Relaxed point defects in CoSi (P213)

Each is one defect in a periodic cell, named by the atoms that it adds and removes. Nearby atoms may have rearranged, and its site needn't be the most stable one. Unless it was free, the lattice is the bulk crystal's, which may come from another functional.

In in place of one Co atom (Co35InSi36), relaxed in r2SCAN:
72
Lattice="0 -4.3828 -8.7657 -8.7657 0 4.3828 -4.3828 8.7657 0" pbc="T T T"
Co -4.839 2.697 -7.082
Si -2.586 -2.607 -6.984
Si -4.798 -3.94 -6.155
Si -4.778 0.417 -6.156
Co -6.996 -0.418 -6.14
Co -2.63 -0.45 -6.136
Co -7.035 3.935 -6.105
Si -4.836 4.754 -5.946
Co -6.154 -2.633 -4.803
Co -1.759 -2.62 -4.812
Si -3.975 -1.764 -4.804
Si -8.386 -1.563 -4.844
Co -10.48 1.728 -4.832
Co -6.094 1.754 -4.842
Si -8.317 2.594 -4.796
Si -3.945 2.599 -4.798
In -8.345 -3.962 -3.964
Si -6.156 -0.382 -3.962
Si -1.795 -0.425 -4.008
Si -10.329 3.926 -4.005
Si -10.535 -0.418 -3.947
Co -8.312 0.49 -3.912
Co -3.926 0.462 -3.94
Si -6.17 3.964 -3.939
Co -3.905 4.815 -3.891
Co -8.277 4.857 -3.937
Co -4.827 6.996 -2.661
Co -9.182 -1.773 -2.637
Co -4.805 -1.71 -2.648
Si -11.36 1.797 -2.609
Si -6.966 1.787 -2.588
Si -2.619 1.804 -2.612
Co -9.183 2.629 -2.616
Co -4.825 2.64 -2.642
Si -6.982 6.169 -2.594
Si -6.887 -2.506 -2.509
Co -2.667 -0.439 -1.768
Si -9.179 0.413 -1.778
Si -4.796 0.433 -1.785
Co -11.398 3.96 -1.77
Si -9.157 4.806 -1.779
Si -4.811 4.752 -1.779
Co -7.02 -0.418 -1.715
Co -7.021 3.933 -1.732
Co -2.634 3.919 -1.714
Co -10.502 1.748 -0.455
Co -1.685 1.69 -0.463
Si -3.961 6.753 -0.52
Si -8.336 -1.789 -0.402
Co -6.116 1.749 -0.44
Si -8.343 2.612 -0.41
Si -3.968 2.601 -0.4
Co -10.484 6.12 -0.415
Co -6.15 6.098 -0.446
Si -8.379 6.977 -0.426
Si -6.164 -0.395 0.429
Co -8.293 0.461 0.417
Si -10.534 3.966 0.411
Si -6.165 3.958 0.417
Si -6.391 8.244 0.419
Co -3.969 0.481 0.461
Co -8.309 4.838 0.454
Co -3.922 4.791 0.482
Co -9.216 2.663 1.727
Co -9.217 7.055 1.747
Si -6.992 1.786 1.798
Co -4.836 2.644 1.756
Si -11.342 6.163 1.775
Si -6.983 6.152 1.795
Si -9.294 0.419 2.373
Si -9.177 4.827 2.579
Co -11.46 8.307 2.7

In in place of one Si atom (Co36InSi35), relaxed in r2SCAN:
72
Lattice="0 -4.3828 -8.7657 -8.7657 0 4.3828 -4.3828 8.7657 0" pbc="T T T"
Si -2.623 -2.605 -6.981
Co -4.854 2.625 -7.039
Si -4.782 -3.986 -6.175
Si -4.795 0.41 -6.165
Si -4.819 4.758 -6.176
Co -7.028 -0.464 -6.106
Co -2.661 -0.449 -6.108
Co -7.035 3.919 -6.113
Co -6.078 -2.662 -4.945
Co -1.727 -2.651 -4.85
Si -8.39 -1.792 -4.817
Si -3.964 -1.784 -4.802
Co -10.5 1.726 -4.846
Co -6.122 1.739 -4.838
Si -8.354 2.597 -4.784
Si -3.989 2.59 -4.784
Co -8.384 -4.002 -4
Si -10.565 -0.403 -3.989
Si -6.133 -0.384 -3.967
Si -1.783 -0.411 -3.973
Si -10.558 3.947 -4.006
Si -6.167 3.978 -3.972
Co -8.306 0.452 -3.926
Co -3.913 0.471 -3.931
Co -8.312 4.837 -3.922
Co -3.929 4.843 -3.936
Co -9.33 -1.696 -2.664
Co -4.845 7.023 -2.655
In -6.977 -2.594 -2.593
Co -4.708 -1.675 -2.65
Si -11.367 1.758 -2.607
Si -6.989 1.799 -2.601
Si -2.603 1.785 -2.604
Co -9.232 2.658 -2.649
Co -4.84 2.656 -2.65
Si -6.971 6.161 -2.607
Si -9.185 0.419 -1.784
Si -4.783 0.432 -1.775
Si -4.795 4.793 -1.791
Co -2.64 -0.441 -1.732
Co -7.031 -0.323 -1.674
Co -11.429 3.818 -1.698
Co -7.028 3.924 -1.736
Co -2.655 3.925 -1.74
Si -9.15 4.797 -1.749
Co -10.488 1.725 -0.451
Co -1.755 1.727 -0.468
Co -6.119 6.105 -0.459
Si -8.352 -1.748 -0.389
Co -6.107 1.755 -0.44
Si -8.356 2.606 -0.409
Si -3.971 2.604 -0.414
Si -8.333 6.985 -0.399
Si -3.983 6.968 -0.426
Co -10.437 6.116 -0.325
Si -6.157 -0.399 0.428
Si -10.548 3.964 0.417
Si -6.161 3.973 0.41
Co -3.929 4.84 0.448
Si -6.177 8.34 0.405
Co -8.319 0.475 0.47
Co -3.92 0.457 0.46
Co -8.292 4.828 0.478
Co -9.228 2.651 1.734
Co -4.831 2.663 1.72
Si -6.986 1.789 1.763
Si -11.367 6.159 1.79
Si -6.983 6.156 1.788
Co -9.2 7.034 1.752
Si -9.19 0.402 2.589
Si -9.171 4.791 2.607
Co -11.421 8.296 2.633
